Relaxed point defects in CuLiP2N4 (P2221)

Each is one defect in a periodic cell, named by the atoms that it adds and removes. Nearby atoms may have rearranged, and its site needn't be the most stable one. Unless it was free, the lattice is the bulk crystal's, which may come from another functional.

Cu in place of one N atom (Cu13Li12N47P24, charge +1, atomic moments summing to 0.8 μB), relaxed in r2SCAN:
96
Lattice="4.4727 -7.5297 -4.4687 4.4727 7.5297 -4.4687 4.4727 0 8.9374" pbc="T T T"
N 7.459 -0.014 -6.66
Cu 8.949 0.984 -5.59
Li 6.723 2.839 -5.59
P 6.713 -0.974 -5.546
N 7.832 -1.923 -4.805
N 5.97 -0.007 -4.453
N 10.435 0.013 -4.474
N 5.229 3.748 -4.494
N 5.241 -3.763 -4.449
N 7.811 1.911 -4.095
Cu 4.493 -0.965 -3.368
P 4.488 2.833 -3.359
Li 6.712 4.718 -3.372
P 4.525 -4.646 -3.277
Li 6.744 -2.856 -3.327
Cu 8.955 -0.925 -3.343
P 6.71 0.958 -3.341
P 8.934 2.851 -3.349
Cu 4.189 6.17 -3.176
N 5.595 1.9 -2.595
N 10.079 1.925 -2.614
N 5.679 -5.423 -2.419
N 3.005 -0.049 -2.297
N 11.936 0.03 -2.281
N 3.706 -3.735 -2.228
N 8.256 -3.734 -2.23
N 7.451 0.003 -2.229
N 3.749 3.794 -2.243
N 8.17 3.767 -2.237
N 5.629 -1.926 -1.862
N 10.123 -1.888 -1.87
N 5.617 5.632 -1.853
P 2.214 -1.075 -1.252
P 4.487 -2.837 -1.109
P 8.987 -2.804 -1.122
P 6.718 -0.957 -1.115
P 11.222 -0.929 -1.149
Cu 4.399 0.926 -1.087
Cu 8.978 0.928 -1.133
Li 2.262 2.815 -1.098
Li 6.722 2.797 -1.12
P 4.501 4.682 -1.081
P 6.725 6.593 -1.102
Li 6.768 -4.538 -1.042
N 3.338 -1.922 -0.399
N 7.847 -1.895 -0.369
N 7.814 5.622 -0.363
N 5.223 -3.741 0.026
N 9.732 -3.745 -0.01
Cu 0.934 0.023 0
N 5.963 -0.019 0.003
N 10.511 0 -0.002
N 9.676 3.735 -0.024
N 5.277 3.762 0.004
N 7.821 -5.594 0.337
N 7.834 1.853 0.352
N 3.372 1.958 0.416
P 6.702 -6.542 1.082
P 8.969 -4.68 1.074
Li 11.137 -2.886 1.118
Li 6.715 -2.805 1.125
Cu 8.982 -0.95 1.12
Cu 4.396 -0.918 1.095
P 6.718 0.929 1.114
P 11.21 0.939 1.144
P 8.943 2.8 1.093
P 4.529 2.857 1.138
Li 6.735 4.7 1.113
P 2.248 1.088 1.25
N 5.64 1.902 1.871
N 10.104 1.905 1.851
N 8.223 -3.799 2.24
N 7.458 -0.028 2.228
N 8.163 3.698 2.216
N 3.013 0.048 2.294
N 5.592 -1.919 2.599
N 10.094 -1.924 2.616
Cu 8.659 -6.153 3.158
Li 6.635 -4.647 3.335
P 4.458 -2.843 3.345
P 6.708 -0.978 3.34
Cu 8.951 0.922 3.343
Li 6.72 2.798 3.343
P 8.978 4.624 3.27
P 8.963 -2.849 3.362
Cu 4.509 0.95 3.365
N 7.903 5.653 4.035
N 7.812 -1.938 4.087
N 5.978 -0.008 4.451
N 7.823 1.913 4.834
N 7.912 -5.663 4.896
Li 6.734 -2.939 5.497
Cu 4.484 -0.973 5.584
P 6.731 0.936 5.559
N 5.625 1.908 6.305
N 5.651 -2.104 6.889

Cu in place of one N atom (Cu13Li12N47P24, charge -1, atomic moments summing to 0.7 μB), loosely relaxed in r2SCAN:
96
Lattice="4.4727 -7.5297 -4.4687 4.4727 7.5297 -4.4687 4.4727 0 8.9374" pbc="T T T"
N 7.469 0.049 -6.663
Cu 9.091 0.965 -5.656
P 6.72 -0.936 -5.569
Li 6.715 2.818 -5.605
N 7.834 -1.895 -4.848
N 5.163 -3.646 -4.466
N 5.216 3.708 -4.5
N 5.974 -0.002 -4.448
N 10.497 -0.037 -4.406
N 7.832 1.896 -4.093
Li 6.717 -2.864 -3.353
Cu 8.953 -0.918 -3.354
Li 6.757 4.502 -3.374
P 4.411 -4.578 -3.348
Cu 4.45 -0.915 -3.319
P 6.718 0.96 -3.34
P 4.476 2.822 -3.349
P 8.975 2.813 -3.349
Cu 4.193 6.469 -3.333
N 5.595 -5.352 -2.569
N 5.613 1.915 -2.59
N 10.102 1.89 -2.592
N 3.76 3.822 -2.269
N 3.641 -3.706 -2.243
N 8.23 -3.716 -2.237
N 2.92 -0.056 -2.205
N 7.444 -0.003 -2.227
N 11.995 0.041 -2.187
N 8.224 3.724 -2.22
N 5.628 -1.942 -1.877
N 10.099 -1.873 -1.859
N 5.685 5.629 -1.842
Li 2.196 3.009 -1.21
Li 6.776 -4.735 -1.143
P 4.5 -2.881 -1.131
P 8.966 -2.803 -1.119
P 2.152 -1.125 -1.12
P 6.7 -0.967 -1.124
P 11.221 -0.94 -1.122
Cu 4.374 0.931 -1.086
Cu 8.969 0.912 -1.12
Li 6.72 2.832 -1.1
P 4.518 4.717 -1.121
P 6.854 6.519 -0.998
N 3.368 -2.025 -0.388
N 7.826 -1.888 -0.363
N 7.829 5.447 -0.212
N 5.256 -3.811 -0.013
N 9.711 -3.736 -0.004
N 5.932 -0.02 -0.018
N 10.488 -0.011 0.018
N 9.722 3.662 0.007
N 5.283 3.821 -0.001
N 3.34 2.15 0.235
N 7.804 1.851 0.349
N 7.83 -5.601 0.384
P 1.88 1.44 0.587
Cu 1.933 -0.617 0.992
P 6.756 -6.573 1.141
P 8.955 -4.668 1.106
Li 6.694 -2.816 1.115
Li 11.165 -2.828 1.091
Cu 4.404 -0.937 1.053
Cu 8.933 -0.92 1.118
P 6.662 0.945 1.099
P 11.193 0.977 1.129
P 8.926 2.77 1.114
P 4.474 2.898 1.086
Li 6.703 4.634 1.183
N 5.579 1.927 1.826
N 10.047 1.857 1.886
N 8.201 -3.729 2.216
N 7.389 -0.001 2.228
N 8.142 3.66 2.237
N 3.2 -0.171 2.441
N 10.087 -1.87 2.591
N 5.596 -1.961 2.651
Li 6.732 -4.714 3.338
P 8.921 -2.771 3.329
P 8.939 4.603 3.296
P 4.488 -2.904 3.402
P 6.657 -0.95 3.355
Cu 8.915 0.912 3.368
Cu 4.478 0.967 3.361
Li 6.675 2.75 3.365
Cu 9.196 -6.524 3.5
N 7.801 -1.857 4.085
N 7.842 5.586 4.054
N 5.943 0.005 4.482
N 7.789 -5.577 4.855
N 7.818 1.877 4.872
Li 6.699 -2.86 5.518
Cu 4.481 -0.978 5.627
P 6.695 0.93 5.615
N 5.613 1.944 6.308
N 5.598 -2.103 6.939

Cu in place of one N atom (Cu13Li12N47P24, charge -3, atomic moments summing to 0.7 μB), loosely relaxed in r2SCAN:
96
Lattice="4.4727 -7.5297 -4.4687 4.4727 7.5297 -4.4687 4.4727 0 8.9374" pbc="T T T"
N 7.493 -0.016 -6.713
Cu 9.074 0.91 -5.684
P 6.736 -0.949 -5.585
Li 6.734 2.889 -5.568
N 7.828 -1.917 -4.849
N 10.485 -0.053 -4.465
N 5.986 -0.013 -4.466
N 5.197 3.714 -4.498
N 5.159 -3.639 -4.435
N 7.843 1.879 -4.103
Cu 4.593 6.562 -3.459
Cu 8.95 -0.919 -3.376
P 6.718 0.958 -3.358
P 4.475 2.821 -3.35
P 9.012 2.781 -3.363
P 4.437 -4.59 -3.303
Li 6.703 -2.839 -3.339
Li 6.73 4.518 -3.332
Cu 4.366 -0.905 -3.164
N 5.608 -5.474 -2.618
N 10.1 1.836 -2.583
N 5.618 1.912 -2.613
N 3.694 -3.719 -2.172
N 8.212 -3.696 -2.229
N 2.778 0.014 -2.205
N 7.436 -0.006 -2.239
N 11.922 -0.018 -2.241
N 8.264 3.668 -2.201
N 3.757 3.789 -2.249
N 10.062 -1.868 -1.862
N 5.645 5.606 -1.863
N 5.611 -1.938 -1.833
Li 6.784 -4.829 -1.19
P 1.427 -0.643 -1.243
Li 2.171 3.018 -1.2
P 8.932 -2.777 -1.113
P 11.205 -0.957 -1.127
P 6.681 -0.947 -1.124
Cu 8.956 0.911 -1.112
Li 6.725 2.812 -1.099
P 4.521 4.705 -1.121
P 6.825 6.499 -1.091
P 4.498 -2.877 -0.984
Cu 4.267 0.818 -1.019
N 7.81 -1.855 -0.35
N 7.8 5.424 -0.261
N 5.37 -3.949 -0.036
N 9.668 -3.7 -0.001
N 3.522 -2.157 -0.049
N 5.949 0.047 -0.032
N 10.49 -0.005 0.009
N 9.729 3.669 0.049
N 5.312 3.843 0.015
N 3.362 2.251 0.226
N 7.824 -5.618 0.385
N 7.825 1.85 0.362
P 1.954 1.404 0.504
Cu 2.511 -0.635 0.551
P 6.735 -6.613 1.11
P 8.918 -4.64 1.104
Li 6.693 -2.849 1.104
Li 11.182 -2.822 1.109
Cu 8.943 -0.914 1.131
P 6.668 0.969 1.115
P 11.212 0.957 1.131
P 8.942 2.759 1.143
P 4.487 2.935 1.095
Cu 4.742 -1.043 1.179
Li 6.718 4.659 1.18
N 5.587 1.953 1.844
N 10.072 1.842 1.906
N 8.172 -3.71 2.238
N 7.396 0.002 2.234
N 8.119 3.612 2.259
N 3.193 -0.214 2.369
N 10.08 -1.883 2.599
N 5.642 -2.003 2.695
Li 6.709 -4.714 3.348
Cu 4.432 0.942 3.311
P 8.896 4.597 3.302
P 4.488 -2.933 3.413
P 8.916 -2.766 3.362
P 6.668 -0.937 3.381
Cu 8.929 0.9 3.386
Li 6.642 2.777 3.382
Cu 9.054 -6.469 3.517
N 7.821 -1.821 4.124
N 7.782 5.551 4.069
N 5.92 0.046 4.45
N 7.815 1.893 4.848
N 7.787 -5.557 4.862
Cu 4.427 -1 5.534
Li 6.743 -2.799 5.634
P 6.655 0.994 5.588
N 5.609 2.041 6.266
N 5.495 -2.098 6.916

Cu in place of one P atom (Cu13Li12N48P23, charge -4), loosely relaxed in r2SCAN:
96
Lattice="4.4727 -7.5297 -4.4687 4.4727 7.5297 -4.4687 4.4727 0 8.9374" pbc="T T T"
N 7.451 -0.036 -6.703
P 6.73 -0.974 -5.571
Cu 8.984 0.994 -5.601
Li 6.71 2.864 -5.608
N 7.826 -1.916 -4.817
N 5.17 -3.756 -4.466
N 5.986 0.002 -4.47
N 5.225 3.76 -4.489
N 10.481 -0.027 -4.443
N 7.812 1.916 -4.093
Li 6.711 -3.038 -3.353
Cu 8.952 -0.902 -3.367
P 6.711 0.965 -3.353
P 8.936 2.869 -3.365
Li 6.709 4.867 -3.353
P 4.444 -4.667 -3.274
Cu 4.47 -0.902 -3.338
P 4.484 2.868 -3.34
Cu 4.665 6.81 -3.119
N 5.61 1.917 -2.612
N 10.076 1.93 -2.626
N 5.479 -5.393 -2.403
N 3.594 -3.643 -2.286
N 2.938 -0.031 -2.263
N 8.249 -3.757 -2.239
N 7.434 0.001 -2.236
N 11.916 0.021 -2.231
N 3.774 3.816 -2.233
N 8.193 3.762 -2.219
N 5.594 -1.917 -1.887
N 10.062 -1.878 -1.869
N 5.665 5.624 -1.809
Li 6.778 -4.783 -1.211
P 4.406 -2.816 -1.152
P 2.105 -1.001 -1.167
P 8.953 -2.833 -1.135
P 6.689 -0.973 -1.133
P 11.207 -0.97 -1.131
Cu 8.974 0.923 -1.146
Cu 4.436 0.993 -1.108
Li 6.71 2.864 -1.098
P 4.54 4.714 -1.084
P 6.84 6.532 -1.069
Li 2.171 2.748 -1.023
N 3.281 -1.906 -0.426
N 7.81 -1.909 -0.385
N 1.25 -0.206 -0.169
N 7.833 5.474 -0.226
N 5.173 -3.714 -0.005
N 9.707 -3.731 0.012
N 5.968 -0.036 -0.002
N 10.467 -0.03 0.003
N 9.713 3.657 -0.003
N 5.354 3.889 0.048
N 3.469 2.132 0.167
N 7.827 1.836 0.349
N 7.816 -5.592 0.381
Cu 4.276 -0.714 0.88
P 4.502 2.864 1.035
P 6.713 -6.571 1.104
P 8.946 -4.668 1.117
Li 6.661 -2.796 1.106
Li 11.229 -2.799 1.125
Cu 8.946 -0.957 1.116
Cu 2.229 0.938 1.111
P 6.682 0.937 1.117
P 11.21 0.936 1.116
P 8.946 2.758 1.117
Li 6.738 4.677 1.188
N 10.067 1.837 1.884
N 5.637 1.929 1.852
N 8.185 -3.727 2.22
N 7.425 -0.03 2.228
N 8.177 3.657 2.234
N 3.217 -0.199 2.398
N 10.083 -1.91 2.617
N 5.633 -1.979 2.682
Cu 8.953 -6.596 3.321
Li 6.732 -4.727 3.341
P 8.936 4.65 3.299
P 4.483 -2.879 3.401
P 8.94 -2.83 3.369
P 6.685 -0.969 3.364
Cu 4.465 0.926 3.382
Cu 8.919 0.923 3.377
Li 6.687 2.8 3.359
N 7.786 5.549 4.021
N 7.831 -1.875 4.103
N 5.977 0.024 4.462
N 7.781 -5.602 4.847
N 7.816 1.929 4.86
Li 6.681 -2.854 5.511
Cu 4.474 -0.973 5.586
P 6.708 0.959 5.599
N 5.604 1.939 6.323
N 5.587 -2.058 6.926

Cu in place of one P atom (Cu13Li12N48P23, charge -3, atomic moments summing to 0.9 μB), loosely relaxed in r2SCAN:
96
Lattice="4.4727 -7.5297 -4.4687 4.4727 7.5297 -4.4687 4.4727 0 8.9374" pbc="T T T"
N 7.463 -0.03 -6.703
P 6.729 -0.969 -5.576
Cu 9.015 1.014 -5.61
Li 6.705 2.859 -5.606
N 7.824 -1.913 -4.821
N 5.178 -3.748 -4.474
N 5.986 0.002 -4.472
N 5.225 3.756 -4.483
N 10.475 -0.029 -4.448
N 7.814 1.91 -4.103
Li 6.709 -2.991 -3.352
Cu 8.954 -0.91 -3.361
P 6.711 0.962 -3.353
P 8.939 2.86 -3.363
Li 6.71 4.829 -3.352
P 4.453 -4.654 -3.295
Cu 4.467 -0.909 -3.344
P 4.481 2.859 -3.341
Cu 4.64 6.771 -3.179
N 5.607 1.911 -2.602
N 10.076 1.922 -2.625
N 5.524 -5.386 -2.434
N 3.616 -3.667 -2.271
N 2.944 -0.031 -2.258
N 8.24 -3.749 -2.232
N 7.434 0.001 -2.234
N 11.922 0.018 -2.234
N 3.762 3.809 -2.236
N 8.194 3.758 -2.223
N 5.595 -1.913 -1.883
N 10.07 -1.881 -1.866
N 5.653 5.62 -1.816
Li 6.761 -4.728 -1.171
P 2.122 -1.011 -1.172
P 4.42 -2.819 -1.145
P 8.956 -2.826 -1.127
P 6.691 -0.968 -1.129
P 11.212 -0.967 -1.129
Cu 8.972 0.922 -1.14
Cu 4.405 1.014 -1.098
Li 2.186 2.802 -1.062
Li 6.715 2.858 -1.1
P 4.526 4.71 -1.091
P 6.825 6.521 -1.067
N 3.292 -1.91 -0.419
N 7.812 -1.904 -0.379
N 1.281 -0.194 -0.168
N 7.824 5.471 -0.235
N 5.184 -3.721 -0.001
N 9.705 -3.734 0.012
N 5.957 -0.029 -0.003
N 10.473 -0.023 0.002
N 9.715 3.66 -0.005
N 5.329 3.859 0.034
N 3.422 2.136 0.201
N 7.815 -5.595 0.377
N 7.822 1.841 0.355
Cu 4.307 -0.757 0.938
P 6.715 -6.573 1.103
P 8.946 -4.672 1.117
Li 6.671 -2.798 1.114
Li 11.22 -2.801 1.118
Cu 8.946 -0.947 1.117
P 6.679 0.94 1.117
P 11.213 0.939 1.116
Cu 2.227 0.964 1.111
P 8.946 2.764 1.117
P 4.492 2.874 1.06
Li 6.729 4.662 1.181
N 10.072 1.844 1.878
N 5.621 1.927 1.85
N 8.187 -3.731 2.219
N 7.419 -0.023 2.23
N 8.176 3.66 2.237
N 3.188 -0.193 2.393
N 10.082 -1.905 2.612
N 5.618 -1.969 2.671
Cu 8.957 -6.6 3.318
Li 6.734 -4.731 3.341
P 8.937 4.646 3.303
P 4.481 -2.884 3.399
P 8.937 -2.824 3.36
P 6.68 -0.967 3.362
Cu 4.462 0.921 3.381
Cu 8.922 0.922 3.371
Li 6.685 2.797 3.36
N 7.802 5.562 4.034
N 7.824 -1.878 4.1
N 5.97 0.02 4.466
N 7.799 -5.603 4.851
N 7.816 1.92 4.858
Li 6.689 -2.867 5.518
Cu 4.473 -0.981 5.585
P 6.705 0.956 5.598
N 5.605 1.937 6.326
N 5.595 -2.06 6.936

P in place of one Li atom (Cu12Li11N48P25, charge +2), loosely relaxed in r2SCAN:
96
Lattice="4.4727 -7.5297 -4.4687 4.4727 7.5297 -4.4687 4.4727 0 8.9374" pbc="T T T"
N 7.458 0.046 -6.778
P 6.758 -0.907 -5.664
Cu 8.964 0.935 -5.597
Li 6.656 2.751 -5.591
N 7.931 -1.8 -4.999
N 5.984 0.042 -4.54
N 10.462 -0.009 -4.494
N 5.228 3.738 -4.506
N 5.208 -3.669 -4.338
N 7.831 1.887 -4.101
P 6.289 -2.552 -3.364
Cu 4.511 -0.957 -3.358
Cu 8.937 -0.994 -3.383
P 6.71 0.962 -3.374
P 4.479 2.826 -3.382
Li 6.71 4.65 -3.368
Cu 4.49 6.589 -3.391
P 4.419 -4.753 -3.278
P 8.949 2.803 -3.324
N 5.603 -5.628 -2.604
N 5.604 1.892 -2.622
N 10.082 1.875 -2.599
N 2.996 -0.038 -2.267
N 7.418 -0.045 -2.27
N 3.744 3.764 -2.273
N 3.66 -3.805 -2.196
N 8.201 -3.809 -2.215
N 11.932 -0.019 -2.247
N 8.199 3.75 -2.239
N 10.062 -1.917 -1.881
N 5.677 5.608 -1.938
N 5.534 -1.964 -1.836
Li 2.283 2.839 -1.154
P 4.525 4.708 -1.196
P 6.74 6.577 -1.151
Li 6.719 -4.751 -1.107
P 8.956 -2.851 -1.12
P 2.219 -0.962 -1.129
P 11.188 -0.974 -1.139
P 6.745 -0.925 -1.081
Cu 4.464 0.932 -1.135
Cu 8.925 0.927 -1.141
Li 6.706 2.839 -1.134
P 4.372 -2.917 -1.039
N 7.797 -1.934 -0.379
N 7.837 5.632 -0.389
N 3.315 -1.914 -0.347
N 5.214 -3.797 0.011
N 9.696 -3.76 0.011
N 1.502 0.017 -0.027
N 5.952 -0.005 -0.014
N 10.433 -0.01 -0.036
N 5.219 3.79 -0.03
N 9.699 3.763 -0.022
N 3.333 1.925 0.334
N 7.807 1.904 0.33
N 7.822 -5.617 0.388
P 6.719 -6.596 1.108
P 8.966 -4.707 1.121
Li 6.706 -2.858 1.118
Li 11.21 -2.837 1.094
Cu 4.467 -0.95 1.117
Cu 8.948 -0.923 1.105
P 2.249 0.958 1.093
P 6.701 0.977 1.097
P 11.159 0.97 1.058
P 8.932 2.843 1.084
P 4.471 2.85 1.072
Li 6.712 4.714 1.088
N 5.594 1.921 1.834
N 10.061 1.905 1.819
N 3 0.028 2.214
N 7.44 0.007 2.205
N 8.186 3.76 2.207
N 8.237 -3.786 2.28
N 5.618 -1.919 2.583
N 10.111 -1.911 2.599
Cu 8.945 -6.579 3.336
Li 6.696 -4.694 3.331
P 4.477 -2.839 3.336
P 8.93 -2.768 3.31
P 6.687 -0.934 3.326
Cu 4.483 0.969 3.343
Cu 8.944 0.953 3.298
Li 6.709 2.831 3.333
P 8.941 4.677 3.329
N 7.828 -1.858 4.094
N 7.814 5.606 4.084
N 5.962 0.011 4.45
N 7.812 -5.596 4.796
N 7.827 1.88 4.818
Li 6.673 -2.834 5.569
Cu 4.483 -0.95 5.57
P 6.716 0.948 5.57
N 5.629 1.906 6.339
N 5.6 -1.914 7.058

P in place of one Li atom (Cu12Li11N48P25, charge +1, atomic moments summing to 0.7 μB), loosely relaxed in r2SCAN:
96
Lattice="4.4727 -7.5297 -4.4687 4.4727 7.5297 -4.4687 4.4727 0 8.9374" pbc="T T T"
N 7.448 0.029 -6.769
P 6.741 -0.92 -5.639
Cu 8.955 0.931 -5.596
Li 6.662 2.754 -5.588
N 7.936 -1.799 -4.988
N 10.465 -0.005 -4.495
N 5.987 0.061 -4.542
N 5.224 3.741 -4.503
N 5.142 -3.703 -4.398
N 7.832 1.895 -4.101
P 6.255 -2.686 -3.4
Cu 8.94 -0.993 -3.373
Cu 4.505 -0.934 -3.4
P 6.71 0.96 -3.377
P 4.478 2.827 -3.377
Li 6.709 4.649 -3.367
Cu 4.49 6.594 -3.379
P 4.408 -4.757 -3.29
P 8.952 2.81 -3.334
N 5.594 -5.634 -2.613
N 5.608 1.899 -2.62
N 10.086 1.884 -2.608
N 2.985 -0.025 -2.257
N 7.421 -0.046 -2.277
N 3.748 3.767 -2.264
N 8.302 -3.851 -2.165
N 3.669 -3.799 -2.198
N 11.932 -0.007 -2.25
N 8.202 3.751 -2.239
N 10.082 -1.912 -1.875
N 5.679 5.605 -1.931
N 5.508 -1.916 -1.823
Cu 8.93 0.924 -1.154
P 4.526 4.709 -1.18
Li 6.731 -4.706 -1.142
P 8.984 -2.859 -1.11
P 2.219 -0.957 -1.126
P 11.193 -0.964 -1.138
P 6.733 -0.948 -1.107
Cu 4.462 0.945 -1.127
Li 2.283 2.836 -1.146
Li 6.709 2.833 -1.132
P 6.739 6.578 -1.149
P 4.386 -2.891 -1.049
N 7.805 -1.941 -0.393
N 7.836 5.632 -0.386
N 3.303 -1.916 -0.343
N 5.215 -3.786 0.007
N 1.504 0.022 -0.022
N 5.968 -0.011 -0.024
N 10.431 -0.01 -0.034
N 5.229 3.787 -0.023
N 9.701 3.768 -0.021
N 9.728 -3.738 0.05
N 7.821 1.899 0.325
N 7.828 -5.612 0.373
N 3.341 1.935 0.353
P 6.725 -6.585 1.099
P 8.964 -4.696 1.12
Li 6.703 -2.841 1.105
Li 11.217 -2.818 1.111
Cu 4.466 -0.943 1.102
Cu 8.949 -0.946 1.099
P 2.251 0.964 1.097
P 6.721 0.957 1.085
P 11.15 0.957 1.073
P 4.498 2.846 1.098
P 8.937 2.841 1.085
Li 6.713 4.719 1.093
N 5.623 1.894 1.823
N 10.06 1.907 1.827
N 2.997 0.026 2.216
N 7.447 -0.005 2.203
N 8.188 3.763 2.205
N 8.197 -3.78 2.253
N 5.605 -1.907 2.579
N 10.095 -1.918 2.607
Cu 8.941 -6.582 3.343
Li 6.692 -4.705 3.333
P 4.477 -2.836 3.335
P 8.897 -2.777 3.298
P 6.681 -0.928 3.325
Cu 4.485 0.966 3.336
Cu 8.927 0.951 3.311
Li 6.706 2.824 3.334
P 8.943 4.681 3.329
N 7.799 -1.869 4.084
N 7.822 5.616 4.083
N 5.963 0.019 4.453
N 7.797 -5.615 4.806
N 7.818 1.892 4.826
Li 6.681 -2.826 5.572
Cu 4.481 -0.947 5.57
P 6.71 0.955 5.58
N 5.617 1.909 6.348
N 5.6 -1.91 7.058

P in place of one Cu atom (Cu11Li12N48P25, charge +2), loosely relaxed in r2SCAN:
96
Lattice="4.4727 -7.5297 -4.4687 4.4727 7.5297 -4.4687 4.4727 0 8.9374" pbc="T T T"
N 7.464 0.002 -6.724
P 6.791 -1.042 -5.692
Cu 8.949 0.938 -5.591
Li 6.704 2.876 -5.6
N 7.829 -1.94 -4.847
N 5.222 -3.755 -4.475
N 5.982 -0.091 -4.53
N 10.423 -0.021 -4.465
N 5.2 3.738 -4.468
N 7.791 1.906 -4.117
P 4.462 -0.663 -3.758
P 8.936 2.847 -3.358
Li 6.701 4.704 -3.35
P 4.454 -4.677 -3.342
Li 6.726 -2.866 -3.341
Cu 8.941 -0.954 -3.35
P 6.739 0.977 -3.325
P 4.446 2.835 -3.349
Cu 4.458 6.543 -3.337
N 5.579 -5.597 -2.585
N 5.564 1.849 -2.635
N 10.044 1.898 -2.615
N 3.699 -3.716 -2.259
N 7.43 -0.019 -2.254
N 8.179 -3.765 -2.239
N 11.903 0.003 -2.227
N 3.72 3.735 -2.218
N 8.194 3.769 -2.233
N 2.819 0.082 -2.135
N 5.61 -1.921 -1.86
N 10.059 -1.908 -1.866
N 5.61 5.59 -1.858
Li 6.684 -4.683 -1.116
P 4.44 -2.815 -1.118
P 8.928 -2.835 -1.129
P 6.693 -0.958 -1.111
P 11.168 -0.963 -1.116
P 2.161 -0.944 -1.072
Cu 4.417 0.896 -1.121
Cu 8.939 0.954 -1.117
Li 2.238 2.793 -1.102
Li 6.706 2.824 -1.116
P 4.496 4.653 -1.114
P 6.702 6.56 -1.11
N 3.315 -1.885 -0.37
N 7.803 -1.896 -0.371
N 7.82 5.618 -0.361
N 5.192 -3.753 -0.009
N 9.655 -3.759 -0.001
N 5.958 0.005 -0.004
N 10.432 0.003 0.001
N 5.224 3.731 0.006
N 9.703 3.756 0.017
N 1.428 -0.01 0.064
N 7.773 -5.618 0.366
N 3.317 1.893 0.387
N 7.808 1.905 0.364
P 6.684 -6.586 1.116
P 8.886 -4.674 1.1
Li 11.181 -2.905 1.073
Li 6.676 -2.807 1.104
Cu 4.453 -0.929 1.125
Cu 8.929 -0.936 1.089
P 2.204 0.957 1.145
P 6.688 0.975 1.105
P 11.172 0.96 1.107
P 4.451 2.824 1.125
P 8.929 2.836 1.124
Li 6.695 4.693 1.121
N 5.584 1.899 1.872
N 10.046 1.881 1.895
N 8.139 -3.737 2.232
N 7.447 0.032 2.241
N 8.172 3.742 2.244
N 2.959 -0.002 2.251
N 10.109 -1.949 2.543
N 5.639 -1.928 2.644
Li 6.68 -4.73 3.345
P 8.999 -2.889 3.293
P 6.661 -0.89 3.338
Li 6.659 2.84 3.345
Cu 8.908 -6.575 3.37
P 4.467 -2.851 3.371
Cu 4.447 0.941 3.362
Cu 8.962 0.928 3.386
P 8.915 4.677 3.361
N 7.954 -1.79 4.089
N 7.785 5.602 4.109
N 5.957 0.002 4.5
N 7.791 -5.597 4.848
N 7.751 1.924 4.862
Li 6.66 -2.817 5.615
Cu 4.438 -0.954 5.602
P 6.624 0.993 5.637
N 5.529 1.952 6.349
N 5.565 -1.915 7.093

P in place of one Cu atom (Cu11Li12N48P25, charge +1, atomic moments summing to 0.7 μB), loosely relaxed in r2SCAN:
96
Lattice="4.4727 -7.5297 -4.4687 4.4727 7.5297 -4.4687 4.4727 0 8.9374" pbc="T T T"
N 7.469 0.001 -6.733
P 6.774 -1.011 -5.67
Cu 8.944 0.947 -5.588
Li 6.71 2.86 -5.593
N 7.823 -1.931 -4.851
N 6.003 -0.031 -4.553
N 5.213 -3.757 -4.484
N 10.419 -0.02 -4.462
N 5.204 3.741 -4.465
N 7.793 1.898 -4.103
P 4.423 -0.807 -3.802
P 4.443 2.823 -3.354
P 4.456 -4.668 -3.342
Li 6.69 -2.819 -3.33
Cu 8.932 -0.953 -3.341
P 6.721 0.953 -3.34
P 8.926 2.825 -3.335
Li 6.7 4.697 -3.349
Cu 4.459 6.55 -3.337
N 5.581 -5.59 -2.585
N 5.556 1.84 -2.634
N 10.049 1.888 -2.597
N 3.713 -3.709 -2.249
N 8.178 -3.745 -2.234
N 7.422 -0.03 -2.247
N 11.909 -0.001 -2.233
N 3.723 3.737 -2.219
N 8.174 3.75 -2.217
N 2.832 0.087 -2.132
N 10.073 -1.911 -1.866
N 5.607 5.594 -1.86
N 5.66 -1.971 -1.756
Li 6.677 -4.663 -1.113
P 4.462 -2.82 -1.09
P 8.937 -2.825 -1.115
P 6.707 -0.969 -1.085
P 11.176 -0.96 -1.116
P 2.179 -0.939 -1.072
Cu 4.424 0.895 -1.115
Cu 8.927 0.944 -1.112
Li 2.234 2.79 -1.109
Li 6.687 2.806 -1.123
P 4.487 4.662 -1.115
P 6.696 6.562 -1.108
N 3.318 -1.888 -0.357
N 7.811 5.618 -0.362
N 7.848 -1.876 -0.337
N 5.18 -3.78 0.021
N 9.668 -3.774 -0.008
N 5.964 0.02 0
N 10.443 0.011 -0.006
N 5.218 3.741 0.007
N 9.7 3.77 0.008
N 1.436 -0.01 0.067
N 7.771 -5.624 0.354
N 3.315 1.902 0.391
N 7.807 1.924 0.36
P 6.685 -6.586 1.118
P 8.895 -4.691 1.089
Li 11.185 -2.904 1.079
Li 6.679 -2.819 1.098
Cu 4.445 -0.922 1.116
Cu 8.954 -0.924 1.117
P 2.204 0.962 1.148
P 6.687 0.993 1.101
P 11.178 0.965 1.105
P 4.444 2.839 1.128
P 8.939 2.84 1.12
Li 6.698 4.691 1.121
N 5.582 1.918 1.872
N 10.059 1.894 1.879
N 8.152 -3.754 2.217
N 7.427 0.041 2.224
N 8.183 3.751 2.24
N 2.954 0.005 2.257
N 10.108 -1.941 2.545
N 5.601 -1.919 2.606
Li 6.684 -4.724 3.345
P 8.989 -2.883 3.283
P 6.647 -0.898 3.306
Li 6.673 2.843 3.345
Cu 8.917 -6.568 3.368
P 4.456 -2.846 3.359
Cu 4.456 0.938 3.355
Cu 8.925 0.937 3.375
P 8.924 4.681 3.362
N 7.883 -1.827 4.023
N 7.792 5.604 4.11
N 5.958 -0.01 4.489
N 7.796 -5.59 4.845
N 7.746 1.939 4.852
Li 6.667 -2.817 5.614
Cu 4.448 -0.954 5.599
P 6.644 0.983 5.622
N 5.532 1.935 6.339
N 5.576 -1.911 7.098
